Relaxed point defects in Cd2SiO4 (Pnma)

Each is one defect in a periodic cell, named by the atoms that it adds and removes. Nearby atoms may have rearranged, and its site needn't be the most stable one. Unless it was free, the lattice is the bulk crystal's, which may come from another functional.

Si in place of one O atom (Cd32O63Si17, charge +6), loosely relaxed in r2SCAN:
112
Lattice="0 -6.5573 -10.1036 0 6.5573 -10.1036 11.0444 -6.5573 0" pbc="T T T"
O 2.28 -0.35 -18.522
Si 1.285 -1.648 -18.026
Cd 5.448 -3.284 -17.565
Si 9.851 -5.035 -17.391
O 0.356 1.496 -16.799
O 9.141 -6.337 -16.71
O 9.185 -3.733 -16.645
O 6.756 -1.724 -16.515
O 1.221 -1.673 -16.421
O 3.641 -3.684 -16.182
O 5.944 -4.9 -16.046
Si 4.389 -4.974 -15.483
Cd 11.03 -6.602 -15.232
Cd 10.895 -3.244 -15.17
Cd 3.146 -1.757 -15.133
Cd 7.941 -4.981 -15.045
Si 6.726 -1.67 -14.885
O 5.168 -1.675 -14.303
O 7.444 -2.951 -14.161
O 10.014 -4.936 -13.978
O 7.272 -6.832 -13.937
O 10.587 -8.215 -13.778
O 4.353 -4.96 -13.847
O 1.787 -2.967 -13.673
O 1.839 -0.377 -13.743
Si 1.036 -1.643 -13.059
Cd 2.355 1.579 -12.887
Cd 5.588 -3.359 -12.845
Cd 2.284 -4.894 -12.748
Cd 5.645 -0.065 -12.708
Cd 8.737 -8.171 -12.597
Cd 5.455 -6.467 -12.609
Cd 8.67 -1.64 -12.622
Si 9.993 -4.905 -12.353
O 9.201 -6.195 -11.68
O 9.291 -3.582 -11.662
O 0.466 1.64 -11.694
O 9.175 -10.143 -11.626
O 0.376 -4.969 -11.579
O 6.639 -1.86 -11.5
O 0.91 -1.611 -11.444
O 1.173 4.917 -11.377
O 3.594 2.531 -11.279
O 6.002 1.674 -11.224
O 5.366 -8.075 -11.094
O 3.349 -3.785 -11.106
O 5.781 -4.81 -11.044
O 4.078 -0.03 -11.045
Si 4.53 1.426 -10.483
Cd 3.137 4.426 -10.43
Cd 2.888 -1.61 -10.348
Cd 10.992 -9.839 -10.158
Cd 10.964 -6.505 -10.169
Cd 7.978 -4.818 -10.224
Si 4.573 -4.172 -10.17
Cd 10.879 -0.056 -10.216
Cd 7.826 1.639 -10.085
Cd 0.035 3.277 -10.138
Si 6.559 -1.886 -9.894
Si 6.132 -7.961 -9.662
O 5.064 -2.695 -9.481
O 7.094 -6.703 -9.355
O 6.885 -9.313 -9.153
O 6.734 -0.435 -9.214
O 7.538 -2.908 -9.047
O 9.774 -11.487 -8.912
O 4.195 -5.129 -8.85
O 9.962 -4.831 -8.903
O 4.505 1.654 -8.87
O 1.76 -2.784 -8.773
O 10.521 -8.169 -8.666
O 1.7 -0.213 -8.679
O 1.937 3.624 -8.687
O 4.768 -7.75 -8.604
O 10.846 -1.459 -8.594
Si 3.827 -6.527 -8.085
Si 0.996 -1.52 -8.011
Cd 8.627 -8.603 -7.769
Cd 2.438 1.621 -7.69
Cd 8.769 -1.72 -7.513
Cd 5.575 0.06 -7.494
Cd 5.847 -3.137 -7.373
Si 9.959 -4.938 -7.282
Cd 2.165 -4.246 -7.316
Cd 7.087 -6.262 -7.242
O 9.216 -6.301 -6.72
O 0.432 1.581 -6.617
O 3.95 -6.263 -6.463
O 9.202 -3.675 -6.532
O 1.042 -1.714 -6.392
O 3.866 -3.625 -6.164
O 6.697 -1.527 -6.212
O 3.746 0.263 -6.124
O 6.133 -4.834 -6.014
Si 4.565 -4.974 -5.536
Cd 3.105 -1.621 -5.132
Cd 0.011 -0.018 -5.088
Cd 0.084 3.231 -5.124
Cd 8.049 -4.766 -4.728
Si 6.597 -1.575 -4.584
O 7.394 -6.864 -4.15
O 4.414 -5.127 -3.953
O 5.041 -1.635 -4.026
O 7.308 -2.878 -3.87
O 10.053 -4.922 -3.795
O 1.838 -2.941 -3.65
O 10.653 -8.148 -3.533
O 1.895 -0.317 -3.543
Si 1.146 -1.638 -2.919
Cd 5.366 -3.339 -2.604
Si 9.912 -4.91 -2.175
O 9.113 -6.204 -1.533

Si in place of one O atom (Cd32O63Si17, charge -2), loosely relaxed in r2SCAN:
112
Lattice="0 -6.5573 -10.1036 0 6.5573 -10.1036 11.0444 -6.5573 0" pbc="T T T"
Cd 11.041 -6.55 -20.167
O 1.845 -0.513 -18.752
Si 1.06 -1.766 -18.05
Cd 5.475 -3.234 -17.689
Si 9.892 -4.962 -17.309
O 9.127 -6.265 -16.651
O 9.181 -3.644 -16.633
O 0.349 1.553 -16.599
O 1.072 -1.683 -16.429
O 6.597 -1.622 -16.437
O 5.96 -4.893 -16.19
O 3.697 -3.594 -16.192
O 3.758 0.306 -16.151
Si 4.431 -4.914 -15.538
Cd 10.922 -6.604 -15.165
Cd 3.109 -1.641 -15.205
Cd 7.913 -4.924 -15.073
Si 6.633 -1.617 -14.813
O 7.337 -6.919 -14.196
O 7.378 -2.927 -14.158
O 5.108 -1.633 -14.165
O 4.464 -4.926 -13.923
O 9.942 -4.899 -13.908
O 10.556 -8.2 -13.681
O 1.776 -0.315 -13.744
O 1.792 -2.932 -13.647
Si 1.045 -1.603 -13.023
Cd 5.542 -6.604 -12.706
Cd 2.473 -4.899 -12.654
Cd 5.623 -3.291 -12.686
Cd 2.397 1.623 -12.728
Cd 5.593 -0.022 -12.583
Cd 8.617 -8.225 -12.54
Cd 8.665 -1.624 -12.541
Si 9.931 -4.921 -12.285
O 0.466 -5.029 -11.704
O 9.182 -6.228 -11.632
O 9.227 -3.608 -11.595
O 0.417 1.608 -11.65
O 9.349 -10.115 -11.519
O 6.593 -8.251 -11.375
O 6.695 -1.615 -11.415
O 0.974 -1.519 -11.426
O 6.133 -5.006 -11.302
O 3.925 -3.665 -11.271
O 1.058 4.912 -11.325
O 3.818 -6.266 -11.155
O 3.689 0.389 -11.172
O 5.975 1.65 -11.087
O 3.723 2.984 -11.143
Si 4.635 -4.965 -10.556
Si 4.439 1.67 -10.461
Cd 3.133 -1.536 -10.285
Cd 3.134 -8.188 -10.193
Cd 10.9 -6.612 -10.096
Cd 0.286 -3.363 -10.053
Cd 11.033 -3.325 -10.123
Cd 7.912 -4.889 -9.986
Cd 7.972 1.687 -10.016
Si 6.725 -1.587 -9.78
Si 6.62 -8.212 -9.75
O 5.196 -1.42 -9.223
O 5.098 -8.154 -9.089
O 7.415 -6.93 -9.11
O 7.37 -2.919 -9.114
O 7.502 -0.307 -9.101
O 7.298 -9.532 -9.045
O 4.878 -4.977 -8.968
O 9.953 -11.521 -8.821
O 9.92 -4.891 -8.82
O 4.451 1.668 -8.84
Si 2.332 -3.104 -8.574
O 10.578 -1.687 -8.576
O 1.755 3.479 -8.626
O 10.519 -8.21 -8.537
O 1.516 -0.107 -8.537
Si 0.974 -1.485 -7.813
Cd 4.94 -3.104 -7.679
Cd 5.69 -6.464 -7.57
Cd 5.604 0.035 -7.611
Cd 2.394 1.628 -7.605
Cd 8.625 -8.221 -7.482
Cd 2.363 -5.261 -7.539
Cd 8.576 -1.695 -7.505
Si 9.913 -4.904 -7.198
O 9.148 -6.196 -6.533
O 9.2 -3.588 -6.511
O 0.384 1.665 -6.521
O 6.498 -1.698 -6.362
O 0.858 -1.45 -6.168
O 5.929 -4.833 -6.06
O 3.714 0.335 -6.111
O 3.644 -3.607 -5.768
Si 4.455 -4.927 -5.332
Cd 0.012 -3.274 -5.07
Cd 3.033 -1.592 -5.144
Cd 7.878 -4.882 -5.003
Cd 11.033 -3.281 -5.043
Cd 10.928 -6.478 -4.929
Si 6.576 -1.67 -4.744
O 5.056 -1.649 -4.065
O 7.369 -6.873 -4.039
O 7.314 -2.949 -4.012
O 9.896 -4.852 -3.768
O 4.522 -5.027 -3.704
O 10.6 -8.189 -3.483
O 1.775 -2.967 -3.52
O 1.842 -0.342 -3.515
Si 1.088 -1.639 -2.847
Cd 5.495 -3.289 -2.548
Si 9.963 -4.894 -2.142
O 9.194 -6.185 -1.484

Si in place of one O atom (Cd32O63Si17, charge +3, atomic moments summing to 0.6 μB), loosely relaxed in r2SCAN:
112
Lattice="0 -6.5573 -10.1036 0 6.5573 -10.1036 11.0444 -6.5573 0" pbc="T T T"
O 1.671 -0.605 -18.891
Si 0.981 -1.853 -18.066
Cd 5.423 -3.202 -17.697
Si 10.066 -4.822 -17.343
O 9.522 -6.185 -16.651
O 9.284 -3.581 -16.626
O 1.037 -1.688 -16.45
O 6.642 -1.644 -16.452
O 3.747 0.247 -16.254
O 5.965 -4.868 -16.168
O 3.685 -3.606 -16.206
Si 4.435 -4.895 -15.517
Cd 3.092 -1.698 -15.216
Cd 7.912 -4.902 -15.093
Cd 0.027 -0.056 -15.115
Cd 10.752 -3.171 -14.935
Si 6.644 -1.595 -14.828
O 7.423 -2.874 -14.15
O 5.101 -1.628 -14.205
O 7.33 -6.861 -14.149
O 9.957 -4.999 -13.922
O 4.437 -4.917 -13.891
O 1.808 -0.353 -13.681
O 10.606 -8.245 -13.581
O 1.833 -2.973 -13.642
Si 1.101 -1.666 -12.971
Cd 5.514 -6.561 -12.683
Cd 5.544 -3.233 -12.719
Cd 5.482 0.055 -12.704
Cd 2.355 1.68 -12.729
Cd 8.587 -8.194 -12.563
Cd 2.412 -4.884 -12.612
Cd 8.563 -1.624 -12.488
Si 9.943 -4.992 -12.288
O 9.228 -3.654 -11.661
O 0.433 1.565 -11.653
O 9.159 -10.147 -11.578
O 9.237 -6.29 -11.584
O 0.384 -4.914 -11.609
O 6.502 -8.177 -11.383
O 6.548 -1.552 -11.408
O 6.063 -4.867 -11.295
O 1.123 -1.657 -11.328
O 1.036 4.903 -11.313
O 3.678 0.383 -11.197
O 5.947 1.659 -11.158
O 3.707 2.977 -11.206
O 3.775 -3.549 -11.077
O 3.753 -6.157 -11.031
Si 4.608 -4.848 -10.529
Si 4.423 1.673 -10.501
Cd 3.11 -8.274 -10.265
Cd 3.218 -1.548 -10.281
Cd 10.948 -9.785 -10.216
Cd 11.001 -3.341 -10.166
Cd 7.959 -4.888 -10.079
Cd 10.891 -0.066 -10.109
Cd 0.024 -0.035 -10.094
Cd 7.881 1.703 -10.028
Si 6.554 -8.146 -9.758
Si 6.646 -1.555 -9.788
O 7.426 -2.867 -9.172
O 7.264 -9.468 -9.067
O 7.402 -6.872 -9.133
O 5.122 -1.597 -9.1
O 7.365 -0.258 -9.072
O 5.046 -8.035 -9.046
O 9.982 -5.003 -8.867
O 4.885 -4.866 -8.911
O 4.432 1.675 -8.877
O 10.086 -11.398 -8.847
O 10.741 -8.333 -8.552
O 10.506 -1.775 -8.602
O 1.982 -0.545 -8.576
O 1.711 3.404 -8.618
Cd 3.077 -5.813 -8.23
Cd 5.756 -3.195 -7.653
Si 1.109 -1.613 -7.745
Cd 8.653 -8.229 -7.569
Cd 5.534 0.078 -7.615
Cd 2.406 1.566 -7.626
Cd 5.957 -6.432 -7.468
Cd 8.648 -1.587 -7.488
Si 9.915 -4.958 -7.241
Si 1.969 -3.778 -7.204
O 9.141 -6.256 -6.579
O 0.63 -4.602 -6.614
O 9.181 -3.642 -6.572
O 0.395 1.577 -6.572
O 6.645 -1.566 -6.36
O 5.752 -4.665 -6.066
O 3.191 -3.714 -6.053
O 0.972 -1.519 -6.138
O 3.719 0.343 -6.104
Si 4.251 -4.932 -5.446
Cd 7.892 -4.851 -4.99
Cd 11.025 -3.297 -5.049
Cd 3.05 -1.442 -4.954
Cd 10.92 -6.47 -4.946
Si 6.617 -1.611 -4.735
O 7.286 -6.788 -4.079
O 5.068 -1.656 -4.133
O 7.328 -2.919 -4.041
O 4.301 -4.871 -3.844
O 9.902 -4.861 -3.775
O 1.7 -2.894 -3.569
O 1.783 -0.271 -3.459
O 10.528 -8.068 -3.417
Si 1.035 -1.587 -2.823
Cd 5.527 -3.277 -2.578
Si 9.894 -4.903 -2.154
O 9.159 -6.203 -1.468

Si in place of one O atom (Cd32O63Si17, charge +5, atomic moments summing to 0.5 μB), loosely relaxed in r2SCAN:
112
Lattice="0 -6.5573 -10.1036 0 6.5573 -10.1036 11.0444 -6.5573 0" pbc="T T T"
O 2.288 -0.356 -18.516
Si 1.29 -1.651 -18.024
Cd 5.448 -3.282 -17.567
Si 9.85 -5.035 -17.39
O 0.354 1.494 -16.797
O 9.136 -6.334 -16.706
O 9.183 -3.732 -16.647
O 6.758 -1.714 -16.516
O 1.225 -1.676 -16.418
O 3.637 -3.68 -16.183
O 5.937 -4.904 -16.05
Si 4.381 -4.972 -15.485
Cd 11.027 -6.606 -15.231
Cd 10.899 -3.249 -15.175
Cd 3.149 -1.753 -15.131
Cd 7.935 -4.982 -15.046
Si 6.73 -1.666 -14.887
O 5.173 -1.673 -14.303
O 7.446 -2.951 -14.166
O 10.014 -4.937 -13.978
O 7.273 -6.829 -13.934
O 10.583 -8.218 -13.77
O 4.348 -4.958 -13.849
O 1.786 -2.971 -13.669
O 1.835 -0.381 -13.74
Si 1.033 -1.648 -13.055
Cd 2.351 1.581 -12.89
Cd 5.592 -3.362 -12.844
Cd 2.292 -4.902 -12.738
Cd 5.649 -0.061 -12.708
Cd 8.727 -8.17 -12.582
Cd 5.45 -6.47 -12.599
Cd 8.671 -1.639 -12.617
Si 9.993 -4.904 -12.353
O 9.205 -6.194 -11.679
O 9.288 -3.583 -11.666
O 0.465 1.643 -11.693
O 9.174 -10.145 -11.621
O 0.377 -4.965 -11.58
O 6.641 -1.85 -11.504
O 0.911 -1.612 -11.44
O 1.154 4.917 -11.382
O 3.581 2.531 -11.275
O 5.996 1.678 -11.225
O 5.374 -8.096 -11.097
O 3.354 -3.778 -11.105
O 5.785 -4.809 -11.042
O 4.079 -0.028 -11.047
Si 4.524 1.43 -10.484
Cd 3.136 4.449 -10.447
Cd 2.894 -1.611 -10.342
Cd 10.99 -9.84 -10.153
Cd 10.962 -6.505 -10.169
Cd 7.974 -4.819 -10.22
Si 4.578 -4.169 -10.168
Cd 10.881 -0.055 -10.212
Cd 7.819 1.636 -10.079
Cd 0.026 3.283 -10.136
Si 6.567 -1.88 -9.897
Si 6.145 -7.978 -9.669
O 5.073 -2.691 -9.485
O 7.122 -6.728 -9.382
O 6.891 -9.331 -9.152
O 6.741 -0.428 -9.217
O 7.559 -2.897 -9.062
O 9.777 -11.489 -8.911
O 4.189 -5.126 -8.853
O 9.963 -4.832 -8.902
O 4.501 1.649 -8.87
O 1.759 -2.785 -8.773
O 10.521 -8.166 -8.665
O 1.701 -0.212 -8.681
O 1.939 3.624 -8.691
O 4.79 -7.746 -8.6
O 10.849 -1.457 -8.585
Si 3.836 -6.528 -8.088
Si 0.998 -1.519 -8.012
Cd 8.624 -8.595 -7.767
Cd 2.436 1.625 -7.696
Cd 8.768 -1.715 -7.518
Cd 5.561 0.043 -7.496
Cd 5.865 -3.15 -7.37
Cd 7.078 -6.245 -7.266
Si 9.958 -4.936 -7.281
Cd 2.17 -4.253 -7.322
O 9.215 -6.298 -6.717
O 0.432 1.585 -6.62
O 3.95 -6.263 -6.463
O 9.203 -3.671 -6.53
O 1.043 -1.713 -6.394
O 3.862 -3.626 -6.153
O 6.707 -1.524 -6.21
O 3.732 0.267 -6.124
O 6.132 -4.841 -5.99
Si 4.561 -4.976 -5.529
Cd 3.106 -1.625 -5.135
Cd 0.005 -0.019 -5.094
Cd 0.083 3.231 -5.123
Cd 8.047 -4.768 -4.73
Si 6.601 -1.573 -4.582
O 7.402 -6.867 -4.142
O 5.043 -1.631 -4.032
O 4.401 -5.135 -3.946
O 7.311 -2.876 -3.867
O 10.052 -4.921 -3.793
O 1.834 -2.94 -3.65
O 1.883 -0.317 -3.552
O 10.645 -8.153 -3.542
Si 1.136 -1.638 -2.923
Cd 5.359 -3.338 -2.608
Si 9.911 -4.909 -2.173
O 9.113 -6.203 -1.531

Si in place of one O atom (Cd32O63Si17, charge -1, atomic moments summing to 0.6 μB), loosely relaxed in r2SCAN:
112
Lattice="0 -6.5573 -10.1036 0 6.5573 -10.1036 11.0444 -6.5573 0" pbc="T T T"
O 1.807 -0.552 -18.789
Si 1.038 -1.798 -18.054
Cd 5.467 -3.225 -17.69
Si 9.922 -4.985 -17.298
O 9.164 -6.28 -16.627
O 9.218 -3.65 -16.645
O 0.391 1.54 -16.607
O 1.059 -1.687 -16.432
O 6.597 -1.628 -16.43
O 5.961 -4.881 -16.176
O 3.699 -3.583 -16.191
O 3.751 0.313 -16.162
Si 4.431 -4.898 -15.526
Cd 3.106 -1.639 -15.21
Cd 10.952 -6.613 -15.123
Cd 7.919 -4.906 -15.074
Si 6.626 -1.617 -14.805
O 7.341 -6.898 -14.179
O 5.098 -1.617 -14.157
O 7.36 -2.924 -14.138
O 4.457 -4.905 -13.907
O 9.947 -4.899 -13.922
O 1.813 -2.969 -13.652
O 1.804 -0.352 -13.694
O 10.59 -8.22 -13.614
Si 1.087 -1.654 -12.982
Cd 5.562 -6.565 -12.686
Cd 2.453 -4.926 -12.662
Cd 5.55 -3.249 -12.658
Cd 2.399 1.632 -12.736
Cd 8.653 -1.633 -12.552
Cd 5.599 0.024 -12.61
Cd 8.615 -8.24 -12.537
Si 9.925 -4.923 -12.3
O 0.414 1.584 -11.669
O 9.167 -6.228 -11.647
O 0.466 -4.994 -11.641
O 9.227 -3.611 -11.598
O 9.323 -10.126 -11.504
O 6.587 -8.225 -11.376
O 1.074 -1.619 -11.365
O 6.672 -1.599 -11.413
O 6.071 -4.935 -11.267
O 1.047 4.889 -11.348
O 3.783 -6.231 -11.164
O 3.833 -3.614 -11.16
O 3.707 0.421 -11.195
O 3.724 3.007 -11.152
O 5.984 1.68 -11.097
Si 4.578 -4.94 -10.517
Si 4.449 1.7 -10.469
Cd 3.15 -1.456 -10.259
Cd 3.131 -8.18 -10.211
Cd 10.873 -6.632 -10.153
Cd 10.978 -0.067 -10.093
Cd 0.006 3.194 -10.128
Cd 7.902 -4.876 -10.001
Cd 0.275 -3.427 -9.96
Cd 7.969 1.696 -10.012
Si 6.692 -1.57 -9.782
Si 6.615 -8.196 -9.75
O 5.159 -1.402 -9.218
O 5.091 -8.147 -9.093
O 7.409 -6.91 -9.111
O 7.301 -2.917 -9.088
O 7.479 -0.301 -9.095
O 7.303 -9.513 -9.044
O 4.804 -5.012 -8.926
O 9.971 -11.552 -8.815
O 9.913 -4.919 -8.831
O 4.454 1.678 -8.847
O 10.535 -8.208 -8.581
O 10.555 -1.729 -8.578
O 1.578 -0.128 -8.647
O 1.741 3.45 -8.623
Si 2.424 -3.105 -8.461
Si 0.986 -1.456 -7.879
Cd 5.124 -3.128 -7.665
Cd 5.706 -6.478 -7.552
Cd 2.368 -5.347 -7.602
Cd 5.607 0.061 -7.605
Cd 2.4 1.615 -7.607
Cd 8.627 -8.232 -7.492
Cd 8.577 -1.696 -7.497
Si 9.911 -4.922 -7.208
O 9.154 -6.218 -6.535
O 9.203 -3.606 -6.512
O 0.387 1.636 -6.538
O 6.52 -1.668 -6.355
O 0.905 -1.455 -6.242
O 5.921 -4.805 -6.07
O 3.711 0.352 -6.104
O 3.611 -3.598 -5.849
Si 4.431 -4.904 -5.36
Cd 0.029 -3.276 -5.093
Cd 3.056 -1.582 -5.135
Cd 7.885 -4.877 -4.997
Cd 11.036 -3.289 -5.04
Cd 10.927 -6.499 -4.949
Si 6.585 -1.645 -4.733
O 5.063 -1.624 -4.064
O 7.358 -6.862 -4.042
O 7.321 -2.935 -4.017
O 9.927 -4.854 -3.754
O 4.496 -4.98 -3.733
O 1.781 -2.967 -3.551
O 10.589 -8.208 -3.515
O 1.814 -0.342 -3.532
Si 1.074 -1.652 -2.869
Cd 5.494 -3.264 -2.554
Si 9.97 -4.887 -2.126
O 9.208 -6.199 -1.491

Si in place of one Cd atom (Cd31O64Si17, charge +2), loosely relaxed in r2SCAN:
112
Lattice="0 -6.5573 -10.1036 0 6.5573 -10.1036 11.0444 -6.5573 0" pbc="T T T"
Si 0.96 -1.463 -18.265
Cd 5.535 -3.265 -17.674
Si 10.078 -5.051 -17.405
O 9.278 -3.723 -16.888
O 9.318 -6.318 -16.696
O 0.95 -1.485 -16.66
O 0.515 1.62 -16.672
O 6.638 -1.615 -16.426
O 5.937 -4.909 -16.183
O 3.671 -3.591 -16.2
O 3.673 0.342 -16.243
Si 4.411 -4.905 -15.512
Cd 3.098 -1.622 -15.273
Cd 7.949 -4.938 -15.184
Cd 0.002 -0.022 -15.134
Si 6.637 -1.639 -14.798
O 7.373 -6.896 -14.154
O 7.357 -2.973 -14.157
O 5.091 -1.638 -14.183
O 4.468 -4.904 -13.888
O 9.976 -4.927 -13.943
O 1.763 -3.027 -13.667
O 1.817 -0.404 -13.686
O 10.585 -8.251 -13.631
Si 1.075 -1.696 -12.983
Cd 2.448 -4.922 -12.676
Cd 2.396 1.629 -12.723
Cd 5.614 -6.53 -12.65
Cd 5.524 -3.276 -12.644
Cd 5.47 -0.016 -12.639
Cd 8.638 -8.289 -12.534
Cd 8.6 -1.711 -12.529
Si 9.94 -4.975 -12.313
O 0.433 1.609 -11.666
O 9.244 -6.292 -11.627
O 9.208 -3.672 -11.619
O 9.312 -10.355 -11.433
O 6.619 -8.224 -11.377
O 1.051 -1.695 -11.358
O 6.593 -1.621 -11.377
O 0.795 5.261 -11.259
O 3.752 -6.26 -11.157
O 0.527 -5.219 -11.205
O 9.581 0.083 -11.195
O 3.683 2.945 -11.153
O 5.976 -4.901 -11.105
O 3.689 -3.632 -11.141
O 3.681 0.329 -11.139
O 5.949 1.635 -11.112
Si 4.444 -4.931 -10.466
Si 4.413 1.638 -10.464
Cd 3.167 -8.199 -10.278
Cd 11.005 -3.289 -10.207
Cd 3.103 -1.637 -10.183
Cd 11.042 -6.557 -10.107
Si 11.042 -0.001 -10.104
Cd 7.938 -4.92 -10.03
Cd 0.035 -3.269 -10.009
Cd 7.873 1.641 -9.939
Si 6.626 -8.196 -9.75
Si 6.598 -1.625 -9.747
O 7.356 -9.504 -9.06
O 5.091 -8.192 -9.103
O 7.358 -6.887 -9.075
O 7.352 -2.925 -9.072
O 5.066 -1.656 -9.109
O 7.289 -0.297 -9.056
O 10.253 -11.819 -8.952
O 1.46 -6.646 -9.019
O 10.514 -1.344 -9.006
O 9.99 -4.863 -8.855
O 4.448 -4.937 -8.837
O 4.421 1.666 -8.837
O 1.729 3.794 -8.78
O 1.833 -2.886 -8.593
O 1.796 -0.267 -8.587
O 10.607 -8.168 -8.549
Si 1.1 -1.584 -7.9
Cd 2.441 -4.846 -7.683
Cd 2.402 1.729 -7.68
Cd 5.572 -6.541 -7.574
Cd 5.517 -3.281 -7.57
Cd 5.428 -0.027 -7.563
Cd 8.644 -8.188 -7.491
Cd 8.594 -1.636 -7.538
Si 9.965 -4.863 -7.23
O 0.456 1.691 -6.582
O 9.223 -6.155 -6.528
O 9.277 -3.531 -6.546
O 6.573 -1.654 -6.326
O 1.064 -1.631 -6.27
O 3.685 -3.585 -6.057
O 3.668 0.338 -6.06
O 5.95 -4.92 -6.03
Si 4.404 -4.918 -5.415
Cd 11.037 -6.537 -5.077
Cd -0.001 -3.279 -5.054
Cd -0.001 3.278 -5.056
Cd 3.092 -1.619 -5.03
Cd 7.944 -4.936 -4.939
Si 6.629 -1.652 -4.701
O 7.368 -6.9 -3.97
O 7.369 -2.967 -4.013
O 5.104 -1.648 -4.031
O 4.402 -4.943 -3.787
O 10.09 -5.074 -3.552
O 10.527 -8.179 -3.539
O 1.724 -0.24 -3.517
O 1.765 -2.836 -3.327
Si 0.965 -1.508 -2.808
Cd 5.503 -3.291 -2.539
Si 10.079 -5.1 -1.947
